Relaxed surfaces of Ir5Pd2 (R-3m)

Miller indices refer to the conventional cell with roughly a = 2.7 Å, c = 46.7 Å. A slab's termination, or an adsorbate's site, needn't be the most stable one. Unless it was free, the lattice is the bulk crystal's, which may come from another functional.

A (0001) slab (Ir5Pd2), relaxed in r2SCAN:
7
Lattice="2.7274 0 0 -1.3637 2.362 0 0 0 27.6263" pbc="T T F"
Pd 0 0 7.166
Ir 0 1.575 9.429
Ir 1.364 0.787 11.591
Ir 0 0 13.813
Ir 0 1.575 16.035
Ir 1.364 0.787 18.197
Pd 0 0 20.46
